Relaxed structures: Fm-3m KBr(100) on P63/m AcBr3(11-20)

3 cells of KBr(100) on 1 of AcBr3(11-20), with [011] along [0001]; the film is strained by +1.7% and +0.8% in the plane and +0.0% along its normal. The learned potential PET-MAD placed the film on the substrate, for up to three pairs of terminations. DFT then relaxed up to 6 Å on each side of the interface, with the rest of the substrate held and the rest of the film rigid, and the same atoms of each slab alone.

The interface (10 Ac, 48 Br and 18 K atoms), relaxed in r2SCAN+rVV10:
76
Lattice="4.706 0 0 0 14.0004 0 0 0 53.76" pbc="T T F"
Br 1.175 11.719 7.363
Br 3.528 0.609 8.09
Br 3.528 4.121 8.447
Ac 1.17 2.32 9.539
Ac 3.526 11.74 9.463
Br 1.18 9.628 10.206
Br 1.179 13.392 10.836
Br 1.179 4.965 11.276
Br 3.531 1.978 11.653
Br 3.534 7.624 12.102
Br 3.533 11.341 12.619
Ac 3.53 4.667 13.41
Ac 1.177 9.334 13.41
Br 1.177 2.675 14.261
Br 1.177 6.4 14.709
Br 1.177 11.925 15.301
Br 3.53 9.075 15.56
Br 3.53 0.6 16.152
Br 3.53 4.325 16.6
Ac 1.177 2.333 17.451
Ac 3.53 11.667 17.451
Br 1.177 9.675 18.303
Br 1.177 13.4 18.75
Br 1.177 4.925 19.342
Br 3.53 2.075 19.602
Br 3.53 7.6 20.194
Br 3.53 11.325 20.641
Ac 3.53 4.667 21.493
Ac 1.177 9.334 21.493
Br 1.163 2.61 22.266
Br 1.175 6.36 22.769
Br 3.548 8.982 23.632
Br 1.19 11.742 23.557
Br 3.472 0.372 24.162
Br 3.483 4.254 24.622
Ac 1.063 2.107 25.323
Ac 3.586 11.374 25.766
Br 1.27 9.459 26.519
Br 1.189 13.331 26.866
Br 3.293 2.297 27.412
Br 3.852 11.235 29.005
K 1.976 8.76 29.706
K 2.424 13.947 29.913
Br 4.474 6.548 30.013
K 2.306 4.249 30.102
Br 0.122 1.994 30.457
Br 2.145 8.975 33.147
K 4.517 6.594 33.258
K 4.506 11.251 33.269
Br 2.181 13.52 33.261
Br 2.185 4.29 33.382
K 4.53 1.932 33.47
Br 4.513 1.913 36.584
K 2.16 4.246 36.584
Br 4.513 6.58 36.584
K 2.16 8.913 36.584
Br 4.513 11.247 36.584
K 2.16 13.58 36.584
K 4.513 1.913 39.857
Br 2.16 4.246 39.857
K 4.513 6.58 39.857
Br 2.16 8.913 39.857
K 4.513 11.247 39.857
Br 2.16 13.58 39.857
Br 4.508 1.912 43.124
K 2.171 4.255 43.136
Br 4.508 6.578 43.124
K 2.171 8.921 43.136
Br 4.508 11.245 43.124
K 2.171 13.588 43.136
K 4.514 1.913 46.385
Br 2.16 4.244 46.403
K 4.514 6.579 46.385
Br 2.16 8.911 46.403
K 4.514 11.246 46.385
Br 2.16 13.578 46.403

The slab of P63/m AcBr3(11-20) alone (10 Ac and 30 Br atoms), relaxed in r2SCAN+rVV10:
40
Lattice="4.706 0 0 0 14.0004 0 0 0 33.6" pbc="T T F"
Br 1.175 11.719 6.718
Br 3.528 0.609 7.445
Br 3.528 4.121 7.801
Ac 3.526 11.74 8.818
Ac 1.17 2.32 8.893
Br 1.18 9.628 9.56
Br 1.179 13.392 10.191
Br 1.179 4.965 10.631
Br 3.531 1.978 11.007
Br 3.534 7.624 11.456
Br 3.533 11.341 11.974
Ac 3.53 4.667 12.764
Ac 1.177 9.334 12.764
Br 1.177 2.675 13.616
Br 1.177 6.4 14.063
Br 1.177 11.925 14.655
Br 3.53 9.075 14.915
Br 3.53 0.6 15.507
Br 3.53 4.325 15.954
Ac 1.177 2.333 16.806
Ac 3.53 11.667 16.806
Br 1.177 9.675 17.658
Br 1.177 13.4 18.105
Br 1.177 4.925 18.697
Br 3.53 2.075 18.956
Br 3.53 7.6 19.549
Br 3.53 11.325 19.996
Ac 3.53 4.667 20.848
Ac 1.177 9.334 20.848
Br 1.177 2.682 21.712
Br 1.177 6.406 22.124
Br 1.176 11.938 22.698
Br 3.53 9.072 23.007
Br 3.528 0.572 23.562
Br 3.528 4.354 24.038
Ac 3.529 11.645 24.83
Ac 1.175 2.277 24.892
Br 1.176 9.905 25.918
Br 1.176 13.415 26.23
Br 3.528 2.363 26.938

The strained slab of Fm-3m KBr(100) alone (18 Br and 18 K atoms), relaxed in r2SCAN+rVV10:
36
Lattice="4.706 0 0 0 14.0004 0 0 0 30.24" pbc="T T F"
Br 4.5 1.898 6.939
Br 4.506 6.561 6.94
Br 4.496 11.23 6.943
K 2.15 4.23 6.966
K 2.151 8.893 6.963
K 2.147 13.565 6.966
K 4.508 1.91 10.203
Br 2.151 4.24 10.221
K 4.508 6.575 10.204
Br 2.142 8.894 10.22
K 4.506 11.233 10.204
Br 2.154 13.569 10.22
Br 4.502 1.901 13.483
K 2.149 4.234 13.483
Br 4.502 6.568 13.483
K 2.149 8.901 13.483
Br 4.502 11.235 13.483
K 2.149 13.568 13.483
K 4.502 1.901 16.755
Br 2.149 4.234 16.755
K 4.502 6.568 16.755
Br 2.149 8.901 16.755
K 4.502 11.235 16.755
Br 2.149 13.568 16.755
Br 4.497 1.899 20.023
K 2.161 4.242 20.035
Br 4.497 6.566 20.023
K 2.161 8.909 20.035
Br 4.497 11.233 20.023
K 2.161 13.576 20.035
K 4.503 1.9 23.284
Br 2.149 4.232 23.301
K 4.503 6.567 23.284
Br 2.149 8.899 23.301
K 4.503 11.234 23.284
Br 2.149 13.566 23.301
